Relaxed structures: Sc6WO12

A uniaxial stress strained Sc6WO12 along [1-100]. Positive strain is tensile. The atoms and the rest of the lattice relaxed, so that the only stress is the imposed one.

Sc6WO12 (R-3), -2% uniaxial strain along [1-100], relaxed in HSE06 (VASP):
{"group": "P-1", "cell": {"a": 5.982, "b": 6.101, "c": 6.117, "alpha": 99.73, "beta": 98.04, "gamma": 98.34}, "sites": [["O", "2i", 0.0389, 0.696, 0.8983], ["O", "2i", 0.0889, 0.9554, 0.3027], ["O", "2i", 0.1809, 0.4196, 0.585], ["O", "2i", 0.3075, 0.0939, 0.963], ["O", "2i", 0.4132, 0.8223, 0.5812], ["O", "2i", 0.4207, 0.5925, 0.1755], ["Sc", "2i", 0.1463, 0.61, 0.3322], ["Sc", "2i", 0.3231, 0.1412, 0.6125], ["Sc", "2i", 0.3906, 0.6723, 0.8547], ["W", "1a", 0, 0, 0]]}

Sc6WO12 (R-3), -2% uniaxial strain along [1-100], relaxed in PBEsol (VASP):
{"group": "P-1", "cell": {"a": 5.958, "b": 6.078, "c": 6.093, "alpha": 99.72, "beta": 98.02, "gamma": 98.31}, "sites": [["O", "2i", 0.0381, 0.6926, 0.899], ["O", "2i", 0.0882, 0.9559, 0.3058], ["O", "2i", 0.1812, 0.42, 0.5833], ["O", "2i", 0.3106, 0.0931, 0.9632], ["O", "2i", 0.4148, 0.8222, 0.5809], ["O", "2i", 0.4213, 0.5918, 0.1755], ["Sc", "2i", 0.1464, 0.6122, 0.3325], ["Sc", "2i", 0.3232, 0.1412, 0.6149], ["Sc", "2i", 0.3886, 0.6717, 0.8542], ["W", "1a", 0, 0, 0]]}

Sc6WO12 (R-3), -2% uniaxial strain along [1-100], relaxed in r2SCAN (VASP):
{"group": "P-1", "cell": {"a": 5.992, "b": 6.111, "c": 6.127, "alpha": 99.74, "beta": 98.04, "gamma": 98.33}, "sites": [["O", "2i", 0.0384, 0.6942, 0.8997], ["O", "2i", 0.0876, 0.9558, 0.3043], ["O", "2i", 0.181, 0.4198, 0.5839], ["O", "2i", 0.309, 0.0925, 0.9632], ["O", "2i", 0.4142, 0.8224, 0.5811], ["O", "2i", 0.421, 0.592, 0.1754], ["Sc", "2i", 0.1461, 0.6106, 0.3315], ["Sc", "2i", 0.3223, 0.141, 0.6132], ["Sc", "2i", 0.3901, 0.6729, 0.8546], ["W", "1a", 0, 0, 0]]}

Sc6WO12 (R-3), -1% uniaxial strain along [1-100], relaxed in HSE06 (VASP):
{"group": "P-1", "cell": {"a": 6.035, "b": 6.093, "c": 6.101, "alpha": 99.37, "beta": 98.53, "gamma": 98.66}, "sites": [["O", "2i", 0.0397, 0.6961, 0.9007], ["O", "2i", 0.0931, 0.9575, 0.3032], ["O", "2i", 0.1792, 0.4192, 0.5866], ["O", "2i", 0.3056, 0.0954, 0.9612], ["O", "2i", 0.4126, 0.8223, 0.5812], ["O", "2i", 0.4197, 0.5902, 0.1766], ["Sc", "2i", 0.1453, 0.6099, 0.3302], ["Sc", "2i", 0.3257, 0.1428, 0.6111], ["Sc", "2i", 0.3903, 0.6722, 0.8553], ["W", "1a", 0, 0, 0]]}

Sc6WO12 (R-3), -1% uniaxial strain along [1-100], relaxed in PBEsol (VASP):
{"group": "P-1", "cell": {"a": 6.01, "b": 6.069, "c": 6.078, "alpha": 99.34, "beta": 98.5, "gamma": 98.63}, "sites": [["O", "2i", 0.039, 0.6928, 0.9014], ["O", "2i", 0.0923, 0.958, 0.3064], ["O", "2i", 0.1794, 0.4197, 0.5851], ["O", "2i", 0.3088, 0.0945, 0.9616], ["O", "2i", 0.4142, 0.8222, 0.5809], ["O", "2i", 0.4202, 0.5891, 0.1766], ["Sc", "2i", 0.1454, 0.6121, 0.3305], ["Sc", "2i", 0.3259, 0.1428, 0.6134], ["Sc", "2i", 0.3882, 0.6717, 0.855], ["W", "1a", 0, 0, 0]]}

Sc6WO12 (R-3), -1% uniaxial strain along [1-100], relaxed in r2SCAN (VASP):
{"group": "P-1", "cell": {"a": 6.044, "b": 6.102, "c": 6.111, "alpha": 99.36, "beta": 98.53, "gamma": 98.65}, "sites": [["O", "2i", 0.0392, 0.6944, 0.9022], ["O", "2i", 0.0917, 0.9579, 0.3049], ["O", "2i", 0.1792, 0.4194, 0.5856], ["O", "2i", 0.3072, 0.0939, 0.9616], ["O", "2i", 0.4136, 0.8223, 0.5811], ["O", "2i", 0.4199, 0.5895, 0.1765], ["Sc", "2i", 0.1451, 0.6106, 0.3294], ["Sc", "2i", 0.3249, 0.1426, 0.6118], ["Sc", "2i", 0.3897, 0.6728, 0.8553], ["W", "1a", 0, 0, 0]]}

Sc6WO12 (R-3), +1% uniaxial strain along [1-100], relaxed in HSE06 (VASP):
{"group": "P-1", "cell": {"a": 6.072, "b": 6.082, "c": 6.137, "alpha": 99.37, "beta": 99.45, "gamma": 98.64}, "sites": [["O", "2i", 0.0419, 0.9013, 0.6981], ["O", "2i", 0.0947, 0.3035, 0.9589], ["O", "2i", 0.1787, 0.5861, 0.4179], ["O", "2i", 0.3042, 0.9615, 0.1004], ["O", "2i", 0.4107, 0.5818, 0.8238], ["O", "2i", 0.4187, 0.1775, 0.5888], ["Sc", "2i", 0.144, 0.3289, 0.61], ["Sc", "2i", 0.3263, 0.61, 0.1432], ["Sc", "2i", 0.3911, 0.8544, 0.6695], ["W", "1a", 0, 0, 0]]}

Sc6WO12 (R-3), +1% uniaxial strain along [1-100], relaxed in PBEsol (VASP):
{"group": "P-1", "cell": {"a": 6.047, "b": 6.057, "c": 6.113, "alpha": 99.34, "beta": 99.41, "gamma": 98.59}, "sites": [["O", "2i", 0.0413, 0.9021, 0.6948], ["O", "2i", 0.0938, 0.3067, 0.9591], ["O", "2i", 0.1789, 0.5843, 0.4182], ["O", "2i", 0.3076, 0.962, 0.0995], ["O", "2i", 0.412, 0.5814, 0.8238], ["O", "2i", 0.4192, 0.1776, 0.5874], ["Sc", "2i", 0.1441, 0.3291, 0.6123], ["Sc", "2i", 0.3266, 0.6122, 0.1434], ["Sc", "2i", 0.389, 0.854, 0.6691], ["W", "1a", 0, 0, 0]]}

Sc6WO12 (R-3), +1% uniaxial strain along [1-100], relaxed in r2SCAN (VASP):
{"group": "P-1", "cell": {"a": 6.081, "b": 6.09, "c": 6.146, "alpha": 99.36, "beta": 99.44, "gamma": 98.62}, "sites": [["O", "2i", 0.0415, 0.9029, 0.6963], ["O", "2i", 0.0931, 0.3052, 0.9592], ["O", "2i", 0.1788, 0.5849, 0.418], ["O", "2i", 0.306, 0.9619, 0.0988], ["O", "2i", 0.4115, 0.5817, 0.8239], ["O", "2i", 0.4189, 0.1775, 0.5879], ["Sc", "2i", 0.1438, 0.328, 0.6108], ["Sc", "2i", 0.3256, 0.6106, 0.1432], ["Sc", "2i", 0.3905, 0.8544, 0.6702], ["W", "1a", 0, 0, 0]]}

Sc6WO12 (R-3), +2% uniaxial strain along [1-100], relaxed in HSE06 (VASP):
{"group": "P-1", "cell": {"a": 6.057, "b": 6.08, "c": 6.187, "alpha": 99.77, "beta": 99.87, "gamma": 98.27}, "sites": [["O", "2i", 0.0431, 0.8993, 0.6998], ["O", "2i", 0.0925, 0.3032, 0.9582], ["O", "2i", 0.1799, 0.5844, 0.4172], ["O", "2i", 0.3048, 0.9633, 0.1032], ["O", "2i", 0.4095, 0.5824, 0.825], ["O", "2i", 0.4186, 0.1772, 0.5896], ["Sc", "2i", 0.1441, 0.3299, 0.61], ["Sc", "2i", 0.3244, 0.6101, 0.1422], ["Sc", "2i", 0.392, 0.8532, 0.6677], ["W", "1a", 0, 0, 0]]}

Sc6WO12 (R-3), +2% uniaxial strain along [1-100], relaxed in PBEsol (VASP):
{"group": "P-1", "cell": {"a": 6.033, "b": 6.054, "c": 6.163, "alpha": 99.73, "beta": 99.83, "gamma": 98.22}, "sites": [["O", "2i", 0.0424, 0.9002, 0.6965], ["O", "2i", 0.0916, 0.3062, 0.9582], ["O", "2i", 0.1801, 0.5823, 0.4174], ["O", "2i", 0.3081, 0.9635, 0.1022], ["O", "2i", 0.4109, 0.5821, 0.8251], ["O", "2i", 0.4191, 0.1773, 0.5883], ["Sc", "2i", 0.1439, 0.3299, 0.6124], ["Sc", "2i", 0.3248, 0.6123, 0.1425], ["Sc", "2i", 0.3899, 0.8527, 0.6671], ["W", "1a", 0, 0, 0]]}

Sc6WO12 (R-3), +2% uniaxial strain along [1-100], relaxed in r2SCAN (VASP):
{"group": "P-1", "cell": {"a": 6.066, "b": 6.088, "c": 6.197, "alpha": 99.75, "beta": 99.86, "gamma": 98.25}, "sites": [["O", "2i", 0.0427, 0.9011, 0.698], ["O", "2i", 0.0908, 0.3048, 0.9584], ["O", "2i", 0.1799, 0.583, 0.4172], ["O", "2i", 0.3065, 0.9637, 0.1017], ["O", "2i", 0.4102, 0.5823, 0.8252], ["O", "2i", 0.4189, 0.1772, 0.5888], ["Sc", "2i", 0.1437, 0.3288, 0.6108], ["Sc", "2i", 0.3237, 0.6107, 0.1422], ["Sc", "2i", 0.3913, 0.853, 0.6681], ["W", "1a", 0, 0, 0]]}

Sc6WO12 (R-3), +2% uniaxial strain along [1-100], other dimensions held, relaxed in HSE06 (VASP):
{"group": "P-1", "cell": {"a": 6.11, "b": 6.11, "c": 6.18, "alpha": 99.72, "beta": 99.72, "gamma": 98.49}, "sites": [["O", "2i", 0.043, 0.8983, 0.7], ["O", "2i", 0.0964, 0.3018, 0.9584], ["O", "2i", 0.1791, 0.5863, 0.4173], ["O", "2i", 0.3025, 0.9613, 0.1036], ["O", "2i", 0.4097, 0.5828, 0.8244], ["O", "2i", 0.4179, 0.1775, 0.5894], ["Sc", "2i", 0.1442, 0.3303, 0.6092], ["Sc", "2i", 0.3267, 0.609, 0.1433], ["Sc", "2i", 0.3922, 0.8543, 0.6685], ["W", "1a", 0, 0, 0]]}

Sc6WO12 (R-3), +2% uniaxial strain along [1-100], other dimensions held, relaxed in PBEsol (VASP):
{"group": "P-1", "cell": {"a": 6.085, "b": 6.085, "c": 6.156, "alpha": 99.68, "beta": 99.68, "gamma": 98.45}, "sites": [["O", "2i", 0.0424, 0.8989, 0.6967], ["O", "2i", 0.0957, 0.3049, 0.9585], ["O", "2i", 0.1793, 0.5845, 0.4175], ["O", "2i", 0.3058, 0.9616, 0.1028], ["O", "2i", 0.4111, 0.5825, 0.8244], ["O", "2i", 0.4184, 0.1776, 0.588], ["Sc", "2i", 0.1442, 0.3305, 0.6115], ["Sc", "2i", 0.3271, 0.6111, 0.1435], ["Sc", "2i", 0.3901, 0.8539, 0.668], ["W", "1a", 0, 0, 0]]}

Sc6WO12 (R-3), +2% uniaxial strain along [1-100], other dimensions held, relaxed in r2SCAN (VASP):
{"group": "P-1", "cell": {"a": 6.119, "b": 6.119, "c": 6.189, "alpha": 99.71, "beta": 99.71, "gamma": 98.47}, "sites": [["O", "2i", 0.0426, 0.8999, 0.6982], ["O", "2i", 0.0949, 0.3035, 0.9586], ["O", "2i", 0.1791, 0.5851, 0.4173], ["O", "2i", 0.3043, 0.9616, 0.102], ["O", "2i", 0.4105, 0.5827, 0.8245], ["O", "2i", 0.4182, 0.1775, 0.5885], ["Sc", "2i", 0.1439, 0.3294, 0.61], ["Sc", "2i", 0.326, 0.6096, 0.1432], ["Sc", "2i", 0.3915, 0.8542, 0.6691], ["W", "1a", 0, 0, 0]]}
